Relaxed structures from a DFT study of a regular In-O bond near the interface of amorphous Al2O3 on bixbyite In2O3(001)

They can include metastable forms and reference structures, such as a clean host or a free molecule. Learned potentials proposed many of the starting structures, and made any amorphous part.

A reaction's end (Al44H2In48O138), relaxed in HSE06:
232
Lattice="10.1571 0 0 0 10.1571 0 0 0 26.5713" pbc="T T T"
O 9.561 3.18 0
O 6.486 3.961 0.188
O 1.931 4.487 0.181
O 3.857 9.433 0.346
In 2.654 7.727 0.921
In 0.091 4.929 1.032
In 7.867 2.658 1.147
In 7.601 7.72 1.146
In 0.206 9.799 1.082
In 2.71 2.798 1.196
In 5.322 5.398 1.218
In 5.265 0.533 1.256
O 9.307 1.21 2.11
O 1.187 6.4 2.127
O 6.308 9.066 2.132
O 4.188 4.016 2.234
O 3.994 6.763 2.302
O 1.713 9.129 2.414
O 3.653 1.326 2.54
O 8.759 4.116 2.482
O 6.774 6.305 2.511
O 9.069 8.63 2.473
O 6.49 1.695 2.638
O 1.38 3.611 2.654
In 7.826 0.1 3.327
In 2.651 5.221 3.301
In 0.49 7.733 3.64
In 9.991 2.66 3.67
In 5.518 7.73 3.651
In 4.914 2.663 3.753
In 2.668 0.136 3.976
In 7.801 5.207 4.044
O 4.018 8.707 4.743
O 1.362 1.692 4.83
O 6.451 3.664 4.822
O 9.119 6.787 4.798
O 6.798 9.166 4.848
O 8.758 1.257 4.864
O 3.667 4.127 4.905
O 1.741 6.341 4.872
O 6.335 6.423 5.227
O 1.268 9.097 5.202
O 4.108 1.318 5.269
O 9.223 4.02 5.255
In 0.173 0.488 6.211
In 2.705 2.695 6.217
In 7.797 2.685 6.217
In 5.238 4.886 6.228
In 0.175 5.571 6.215
In 2.691 7.766 6.202
In 7.773 7.765 6.197
In 5.249 9.956 6.19
O 6.362 1.351 7.169
O 1.296 4.045 7.214
O 4.12 6.43 7.192
O 9.204 9.112 7.161
O 8.761 6.359 7.548
O 3.669 9.194 7.529
O 1.741 1.278 7.577
O 9.145 1.722 7.634
O 6.825 4.118 7.557
O 1.364 6.805 7.639
O 6.435 8.747 7.609
O 4.052 3.659 7.665
In 7.781 0.16 8.383
In 2.715 5.239 8.428
In 4.895 7.787 8.731
In 9.983 7.786 8.742
In 0.531 2.698 8.755
In 5.609 2.706 8.76
In 2.721 0.173 9.088
In 7.804 5.247 9.084
O 6.455 6.826 9.818
O 6.835 1.295 9.918
O 4.057 1.749 9.922
O 9.164 3.68 9.862
O 1.367 8.767 9.87
O 8.765 9.215 9.912
O 1.758 4.127 9.996
O 3.677 6.376 9.963
O 1.3 1.373 10.346
O 6.397 4.068 10.311
O 9.242 6.436 10.319
O 4.127 9.157 10.287
In 5.241 0.532 11.298
In 2.722 2.691 11.344
In 7.847 2.72 11.253
In 0.202 4.899 11.305
In 5.299 5.629 11.274
In 2.721 7.838 11.278
In 7.776 7.793 11.257
In 0.164 10.002 11.277
O 4.169 4.072 12.247
O 6.348 9.15 12.193
O 1.302 6.447 12.341
O 9.243 1.386 12.352
O 6.499 1.81 12.6
O 8.828 4.129 12.632
O 6.85 6.367 12.581
O 9.146 8.78 12.61
O 1.72 9.207 12.648
O 4.082 6.926 12.665
O 3.7 1.3 12.788
O 1.442 3.681 12.801
In 7.749 0.147 13.396
In 2.816 5.357 13.439
In 5.037 2.798 13.764
In 0.442 7.765 13.786
In 10.014 2.738 13.924
In 5.571 7.803 13.89
In 7.962 5.335 14.146
H 2.674 2.828 14.213
In 2.573 0.085 14.268
H 3.06 2.731 14.844
O 8.984 7.009 14.843
O 7.007 9.024 14.843
O 4.221 4.714 14.922
O 6.742 3.64 14.998
O 4.201 9.12 14.963
O 1.042 1.384 15.09
O 8.66 1.175 15.174
O 5.747 1.379 15.206
O 2.084 6.284 15.253
O 6.356 6.331 15.278
O 9.397 4.167 15.356
O 1.145 8.906 15.44
Al 7.249 2.073 15.773
Al 7.931 8.012 15.893
Al 4.764 0.228 16.067
Al 10.123 0.165 16.095
Al 5.853 4.814 16.057
O 3.296 1.156 16.348
Al 3.118 5.025 16.34
O 1.693 3.906 16.424
Al 0.112 4.79 16.74
Al 1.68 7.366 16.661
Al 1.888 2.101 16.812
O 9.107 9.028 16.855
O 4.61 4.087 17.171
O 0.168 6.51 17.234
O 7.375 4.907 17.319
O 7.019 7.689 17.376
O 0.573 1.092 17.545
O 7.323 2.115 17.54
O 5.638 10.022 17.515
O 3.032 6.297 17.599
O 1.386 8.559 18.009
O 9.766 3.977 18.335
Al 9.782 8.115 18.311
Al 7.963 3.566 18.362
Al 7.383 6.313 18.356
O 2.384 2.809 18.534
Al 5.839 8.476 18.477
Al 4.116 3.236 18.612
Al 6.515 0.901 18.711
O 4.159 8.259 18.943
O 5.881 6.506 19.226
Al 0.68 0.694 19.286
Al 3.804 6.445 19.313
Al 2.539 8.754 19.305
O 4.974 1.837 19.392
O 8.717 6.946 19.397
Al 1.045 3.584 19.471
O 6.777 9.458 19.585
O 9.668 9.508 19.602
O 6.887 3.939 19.695
O 4.165 4.594 19.72
O 2.375 0.273 19.791
O 7.674 1.464 20.049
O 2.196 7.25 20.133
O 0.224 2.172 20.192
O 1.772 4.715 20.609
Al 5.873 5.292 20.608
Al 8.179 9.867 20.661
Al 3.907 1.007 20.782
Al 6.463 2.583 20.913
O 4.367 6.365 21.204
Al 8.481 6.821 21.213
O 3.06 2.428 21.527
Al 3.59 4.212 21.482
Al 1.557 6.296 21.464
Al 9.26 2.281 21.62
O 5.519 1.229 21.741
O 7.237 5.72 21.68
O 5.409 3.939 21.781
O 7.828 8.399 21.785
O 3.711 9.497 21.78
O 9.986 6.18 21.935
O 9.128 0.542 22.033
O 7.746 2.989 22.09
Al 3.982 7.735 22.226
O 0.17 3.394 22.555
O 2.345 7.31 22.762
O 1.45 0.938 22.946
Al 1.848 2.809 22.898
O 2.735 4.484 23.032
Al 6.889 4.236 23.085
Al 2.907 0 23.2
Al 6.903 8.319 23.347
Al 10.128 0.057 23.406
Al 9.933 4.989 23.351
Al 5.694 1.195 23.485
O 5.193 7.761 23.525
O 0.1 8.551 23.942
O 6.868 10.035 23.993
O 4.075 0.916 24.13
O 8.404 4.718 24.115
O 6.139 2.736 24.173
O 6.098 5.405 24.156
O 7.934 7.415 24.425
O 0.866 5.842 24.49
Al 1.739 7.645 24.492
O 2.497 9.299 24.626
O 1.656 3.01 24.669
O 9.461 1.018 24.794
Al 4.826 6.35 24.919
Al 2.381 4.766 25.017
Al 7.484 5.838 25.22
Al 7.897 0.332 25.393
O 3.131 6.789 25.378
Al 9.441 7.783 25.396
O 4.174 4.592 25.499
Al 0.441 2.187 25.615
Al 5.292 3.226 25.635
Al 3.202 0.426 25.752
O 6.044 6.72 26.289
O 0.873 8.046 26.312
O 8.603 9.137 26.328
O 4.209 1.958 26.443
O 6.918 1.152 26.535
O 8.79 6.336 26.512
O 1.565 1.098 26.562

A reaction's end (Al44H2In48O138), relaxed in HSE06:
232
Lattice="10.1571 0 0 0 10.1571 0 0 0 26.5713" pbc="T T T"
O 6.477 3.971 0.175
O 1.924 4.475 0.174
O 3.855 9.443 0.332
In 2.658 7.732 0.916
In 0.088 4.931 1.028
In 7.862 2.663 1.139
In 7.601 7.725 1.144
In 0.206 9.803 1.077
In 5.266 0.534 1.246
In 2.708 2.794 1.194
In 5.325 5.402 1.222
O 9.306 1.211 2.102
O 1.192 6.398 2.115
O 6.307 9.067 2.128
O 4.19 4.013 2.226
O 3.996 6.763 2.301
O 1.715 9.127 2.404
O 3.655 1.322 2.533
O 8.76 4.113 2.474
O 6.781 6.303 2.508
O 9.073 8.63 2.468
O 6.493 1.693 2.629
O 1.38 3.608 2.651
In 7.826 0.096 3.323
In 2.656 5.215 3.296
In 0.494 7.726 3.633
In 9.997 2.649 3.666
In 4.917 2.655 3.747
In 5.527 7.722 3.652
In 2.678 0.124 3.971
In 7.806 5.195 4.042
O 4.025 8.695 4.737
O 1.369 1.676 4.822
O 6.461 3.645 4.817
O 9.128 6.773 4.792
O 6.809 9.152 4.845
O 8.767 1.242 4.861
O 3.672 4.109 4.896
O 1.745 6.329 4.862
O 9.228 4.004 5.247
O 6.348 6.405 5.222
O 1.276 9.081 5.194
O 4.122 1.3 5.263
In 0.184 0.469 6.209
In 2.715 2.672 6.211
In 7.809 2.664 6.218
In 5.251 4.861 6.221
In 0.185 5.552 6.208
In 2.699 7.749 6.195
In 7.786 7.746 6.194
In 5.259 9.937 6.19
O 6.38 1.323 7.174
O 1.302 4.018 7.2
O 4.129 6.407 7.163
O 9.219 9.088 7.164
O 8.774 6.334 7.546
O 3.683 9.171 7.522
O 1.756 1.25 7.573
O 9.157 1.696 7.633
O 6.838 4.091 7.552
O 1.373 6.784 7.63
O 6.451 8.721 7.606
O 4.068 3.629 7.653
In 7.802 0.127 8.391
In 2.724 5.205 8.405
In 4.914 7.748 8.714
In 9.997 7.758 8.744
In 0.55 2.663 8.758
In 5.62 2.664 8.757
In 2.745 0.146 9.088
In 7.829 5.209 9.08
O 6.478 6.79 9.821
O 6.851 1.241 9.934
O 4.082 1.706 9.917
O 9.181 3.644 9.863
O 3.689 6.346 9.91
O 1.386 8.738 9.873
O 8.785 9.176 9.927
O 1.782 4.079 9.977
O 1.321 1.333 10.348
O 6.423 4.016 10.295
O 9.26 6.401 10.323
O 4.159 9.106 10.274
In 5.29 5.566 11.217
In 5.265 0.455 11.3
In 7.855 2.678 11.257
In 0.246 4.864 11.291
In 7.808 7.749 11.272
In 2.731 7.794 11.261
In 0.206 9.959 11.301
In 2.746 2.648 11.353
O 4.181 4.057 12.218
O 9.269 1.357 12.338
O 1.351 6.394 12.311
O 6.386 9.082 12.265
O 6.502 1.757 12.622
O 8.867 4.081 12.621
O 6.85 6.29 12.574
O 4.083 6.853 12.583
O 9.174 8.755 12.643
O 3.697 1.163 12.72
O 1.766 9.162 12.688
O 1.469 3.655 12.791
In 7.8 0.117 13.394
In 2.853 5.28 13.467
In 4.965 2.663 13.767
In 5.561 7.587 13.838
In 0.556 7.716 13.807
In 10.075 2.71 13.897
In 8.021 5.283 14.112
In 2.679 0.071 14.321
H 3.519 3.101 14.665
O 9.04 6.994 14.761
O 4.309 9.02 14.884
O 6.651 3.697 14.975
O 6.952 9.028 14.97
O 8.679 1.182 15.137
O 1.103 1.411 15.089
O 4.316 5.422 15.065
O 1.896 6.335 15.209
O 5.845 1.323 15.269
O 6.62 6.429 15.329
O 9.331 4.07 15.392
O 1.203 8.958 15.469
Al 7.307 2.18 15.742
Al 5.561 9.855 15.769
Al 7.936 7.853 15.884
Al 5.837 4.933 16.035
Al 10.142 0.162 16.077
H 4.115 1.714 16.227
Al 3.104 5.13 16.336
O 3.295 1.235 16.383
O 1.675 3.985 16.361
Al 0.076 4.822 16.71
Al 1.592 7.403 16.666
Al 1.831 2.2 16.755
O 9.106 9.01 16.788
O 4.55 4.073 17.079
O 0.069 6.539 17.224
O 7.339 4.92 17.336
O 0.569 1.125 17.514
O 7.325 2.131 17.516
O 7.085 7.699 17.451
O 5.694 9.929 17.49
O 2.917 6.334 17.624
O 1.323 8.575 18.038
O 9.748 4.004 18.317
Al 9.713 8.154 18.31
Al 7.947 3.568 18.36
Al 7.415 6.299 18.411
O 2.344 2.872 18.491
Al 4.085 3.266 18.567
Al 5.843 8.424 18.561
Al 6.484 0.899 18.677
O 4.128 8.243 18.96
Al 0.652 0.723 19.256
O 4.94 1.849 19.336
Al 3.692 6.455 19.337
O 5.916 6.561 19.272
Al 2.51 8.778 19.302
O 8.735 6.957 19.446
Al 1.02 3.621 19.454
O 6.705 9.493 19.649
O 9.604 9.564 19.57
O 6.878 3.977 19.691
O 4.157 4.627 19.673
O 2.348 0.302 19.773
O 7.646 1.497 20.015
O 0.203 2.202 20.172
O 2.151 7.29 20.163
O 1.766 4.755 20.583
Al 5.854 5.324 20.609
Al 8.143 9.9 20.665
Al 3.886 1.032 20.754
Al 6.449 2.61 20.894
O 4.314 6.359 21.203
Al 8.473 6.837 21.247
O 3.04 2.456 21.495
Al 3.57 4.242 21.458
Al 1.54 6.31 21.492
Al 9.247 2.305 21.607
O 5.496 1.26 21.716
O 7.216 5.738 21.697
O 5.385 3.96 21.759
O 7.823 8.421 21.795
O 3.693 9.513 21.764
O 9.107 0.57 22.023
O 9.974 6.186 21.964
O 7.729 3.01 22.075
Al 3.96 7.752 22.22
O 0.156 3.41 22.543
O 2.333 7.328 22.78
O 1.435 0.951 22.922
Al 1.834 2.822 22.876
O 2.701 4.507 23.005
Al 6.878 4.256 23.077
Al 2.892 0.015 23.186
Al 6.886 8.334 23.347
Al 10.112 0.073 23.392
Al 9.925 4.992 23.367
Al 5.679 1.215 23.462
O 5.178 7.773 23.512
O 0.086 8.567 23.937
O 6.852 10.054 23.982
O 4.062 0.935 24.11
O 8.391 4.725 24.118
O 6.125 2.753 24.155
O 6.086 5.419 24.153
O 7.918 7.427 24.423
O 0.86 5.847 24.502
Al 1.731 7.666 24.506
O 1.645 3.016 24.649
O 2.484 9.322 24.619
O 9.452 1.031 24.783
Al 4.812 6.359 24.919
Al 2.364 4.763 25.012
Al 7.47 5.848 25.22
Al 7.887 0.344 25.383
O 3.127 6.815 25.395
Al 9.428 7.798 25.389
O 4.155 4.6 25.47
Al 0.436 2.194 25.608
Al 5.28 3.239 25.621
Al 3.2 0.441 25.741
O 6.033 6.726 26.288
O 0.864 8.058 26.304
O 8.592 9.151 26.322
O 4.204 1.967 26.431
O 6.91 1.165 26.524
O 8.783 6.346 26.506
O 1.56 1.109 26.555
O 9.552 3.188 26.561
